Relaxed crystal structures

TaZn3 (Pm-3m), relaxed in PBEsol:
{"group": "Pm-3m", "cell": {"a": 3.868}, "sites": [["Ta", "1a", 0, 0, 0], ["Zn", "3c", 0, 0.5, 0.5]]}
